Relaxed surfaces of IrRh3Sc4 (Im-3m)

Miller indices refer to the conventional cell with roughly a = 6.4 Å. A slab's termination, or an adsorbate's site, needn't be the most stable one. Unless it was free, the lattice is the bulk crystal's, which may come from another functional.

A (110) slab (3 Ir, 9 Rh and 12 Sc atoms), relaxed in r2SCAN with the first 8 atoms held:
24
Lattice="5.5607 0 0 -1.8536 5.2426 0 0 0 26.2507" pbc="T T F"
Rh 0 0 11.99
Sc 2.78 0 11.99
Sc -0.927 2.621 11.99
Ir 1.854 2.621 11.99
Sc 0.927 1.311 14.26
Rh 3.707 1.311 14.26
Rh 0 3.932 14.26
Sc 2.78 3.932 14.26
Sc 2.78 0 7.39
Sc -0.927 2.621 7.39
Ir 0 0 7.593
Rh 1.854 2.621 7.615
Sc 0.924 1.307 9.696
Rh 3.7 1.316 9.711
Rh 0.007 3.927 9.711
Sc 2.783 3.936 9.696
Ir 0 0 16.55
Rh 1.854 2.621 16.542
Sc 2.78 0 16.55
Sc -0.927 2.621 16.55
Rh 3.702 1.315 18.638
Rh 0.005 3.928 18.638
Sc 0.926 1.309 18.843
Sc 2.781 3.934 18.843

A (211) slab (4 Ir, 12 Rh and 16 Sc atoms), relaxed in r2SCAN with the first 16 atoms held:
32
Lattice="5.5607 0 0 0 9.0805 0 0 0 24.0746" pbc="T T F"
Rh 1.854 2.27 10.071
Sc 4.634 2.27 10.071
Rh 1.854 6.81 10.071
Sc 4.634 6.81 10.071
Rh 0 0 11.382
Sc 2.78 0 11.382
Ir 0 4.54 11.382
Sc 2.78 4.54 11.382
Sc 0.927 2.27 12.693
Rh 3.707 2.27 12.693
Sc 0.927 6.81 12.693
Rh 3.707 6.81 12.693
Ir 1.854 0 14.003
Sc 4.634 0 14.003
Rh 1.854 4.54 14.003
Sc 4.634 4.54 14.003
Sc 2.757 2.249 7.51
Sc 2.757 6.831 7.51
Rh 0.024 2.263 7.719
Rh 0.024 6.818 7.719
Sc 0.837 0 8.702
Sc 0.821 4.54 8.705
Ir 3.588 0 8.758
Rh 3.576 4.54 8.762
Rh 0.137 2.261 15.303
Rh 0.137 6.82 15.303
Sc 2.888 2.274 15.38
Sc 2.888 6.807 15.38
Rh 3.677 0 16.363
Ir 3.69 4.54 16.377
Sc 0.946 0 16.559
Sc 0.963 4.54 16.577

A (321) slab (6 Ir, 18 Rh and 24 Sc atoms), relaxed in r2SCAN with the first 16 atoms held:
48
Lattice="5.5607 0 0 -1.8536 13.8707 0 0 0 24.3383" pbc="T T F"
Sc 0.927 3.468 10.882
Rh 3.707 3.468 10.882
Rh 0 10.403 10.882
Sc 2.78 10.403 10.882
Rh 1.854 0.991 11.74
Sc 4.634 0.991 11.74
Sc 0.927 7.926 11.74
Ir 3.707 7.926 11.74
Rh 1.854 5.449 12.598
Sc 4.634 5.449 12.598
Sc 0.927 12.385 12.598
Rh 3.707 12.385 12.598
Ir 0 2.972 13.456
Sc 2.78 2.972 13.456
Sc -0.927 9.908 13.456
Rh 1.854 9.908 13.456
Sc 0.952 6.425 7.557
Sc 2.83 13.385 7.556
Rh 3.835 6.306 7.728
Rh 0.146 13.23 7.722
Sc 4.613 3.883 8.233
Sc 0.926 10.827 8.263
Ir 1.797 4.039 8.451
Rh 3.65 10.988 8.465
Sc 2.651 1.503 9.068
Sc -1.056 8.425 9.094
Rh -0.108 1.446 9.21
Rh 1.745 8.386 9.205
Rh -0.009 5.952 10.043
Ir 1.855 12.883 10.035
Sc 2.789 5.92 10.06
Sc -0.916 12.861 10.064
Sc 0.917 0.507 14.281
Rh 3.706 0.488 14.298
Rh -0.015 7.423 14.293
Sc 2.756 7.453 14.284
Rh 3.815 4.978 15.12
Ir 0.093 11.92 15.142
Sc 1.056 4.942 15.265
Sc 2.881 11.879 15.253
Rh 1.925 2.375 15.875
Rh 3.778 9.337 15.867
Sc 4.65 2.531 16.069
Sc 0.936 9.485 16.102
Rh 5.422 0.121 16.612
Ir 1.716 7.071 16.623
Sc 4.583 6.92 16.793
Sc 0.884 13.833 16.795

A (111) slab (6 Ir, 18 Rh and 24 Sc atoms), relaxed in r2SCAN with the first 16 atoms held:
48
Lattice="9.0805 0 0 4.5403 7.864 0 0 0 25.0946" pbc="T T F"
Sc 0 0 11.157
Sc 4.54 0 11.157
Sc 2.27 3.932 11.157
Sc 6.81 3.932 11.157
Rh 2.27 1.311 12.084
Rh 6.81 1.311 12.084
Rh 4.54 5.243 12.084
Ir 9.081 5.243 12.084
Sc 4.54 2.621 13.011
Sc 9.081 2.621 13.011
Sc 6.81 6.553 13.011
Sc 11.351 6.553 13.011
Ir 0 0 13.937
Rh 4.54 0 13.937
Rh 2.27 3.932 13.937
Rh 6.81 3.932 13.937
Sc 4.54 2.621 7.545
Sc 9.081 2.585 7.525
Sc 6.779 6.571 7.525
Sc 11.382 6.571 7.525
Ir 0 0 8.458
Rh 6.812 3.933 8.484
Rh 11.349 3.933 8.484
Rh 9.081 7.862 8.484
Sc 2.271 1.311 9.285
Sc 6.809 1.311 9.285
Sc 4.54 5.241 9.285
Sc 9.081 5.243 9.271
Ir 4.54 2.621 10.212
Rh 9.081 2.625 10.21
Rh 6.813 6.552 10.21
Rh 11.348 6.552 10.21
Sc 2.275 1.314 14.859
Sc 6.805 1.314 14.859
Sc 4.54 5.237 14.859
Sc 9.081 5.243 14.851
Ir 4.54 2.621 15.77
Rh 9.081 2.604 15.772
Rh 6.795 6.562 15.772
Rh 11.366 6.562 15.772
Sc 0 0 16.739
Sc 6.812 3.933 16.759
Sc 11.349 3.933 16.759
Sc 9.081 7.862 16.759
Rh 2.303 1.33 17.321
Rh 6.777 1.33 17.321
Rh 4.54 5.204 17.321
Ir 9.081 5.243 17.309
